Relaxed point defects in VP (P63/mmc)

Each is one defect in a periodic cell, named by the atoms that it adds and removes. Nearby atoms may have rearranged, and its site needn't be the most stable one. Unless it was free, the lattice is the bulk crystal's, which may come from another functional.

One interstitial He atom (HeP24V24), relaxed in PBEsol with the lattice free:
49
Lattice="-3.0896 -5.3677 6.2659 -6.1822 0.0133 -6.2556 -6.1649 -10.7254 -6.2497" pbc="T T T"
V -9.236 -10.696 -9.357
P -10.802 -9.644 -7.892
P -12.42 -12.528 -7.831
P -9.245 -7.109 -7.827
He -10.658 -11.508 -6.911
V -9.216 -10.692 -6.28
V -7.706 -8.021 -6.266
V -7.694 -2.659 -6.255
V -15.424 -16.069 -6.235
P -12.345 -14.282 -4.68
P -7.698 -11.605 -4.686
P -9.231 -8.923 -4.711
P -6.167 -8.918 -4.689
P -7.711 -6.231 -4.702
P -6.165 -3.547 -4.684
P -4.625 -0.865 -4.667
P -10.812 -11.604 -4.629
V -10.747 -8.043 -3.156
V -4.623 -7.963 -3.161
V -10.792 -13.394 -3.114
V -9.247 -10.704 -3.124
V -6.158 -10.699 -3.097
V -7.708 -8.014 -3.134
V -9.248 -5.34 -3.129
V -6.177 -5.336 -3.132
V -4.617 -2.655 -3.1
P -10.762 -15.174 -1.558
P -9.254 -12.487 -1.561
P -10.796 -9.816 -1.565
P -7.722 -9.789 -1.563
P -9.239 -7.122 -1.559
P -6.174 -7.114 -1.562
P -4.634 -4.467 -1.565
P -7.717 -4.449 -1.558
P -2.949 -1.853 -1.638
V -7.722 -13.399 0.012
V -9.259 -10.694 0.001
V -6.216 -10.671 0.001
V -7.707 -8.014 0.017
V -4.615 -8.005 0.004
V -6.175 -5.345 0.016
V -3.075 -5.343 -0.005
V -4.633 -2.726 0.003
P -7.722 -11.573 1.553
P -6.163 -8.911 1.572
P -4.616 -6.235 1.574
P -3.082 -3.57 1.557
V -6.173 -10.703 3.139
V -1.556 -2.679 3.115
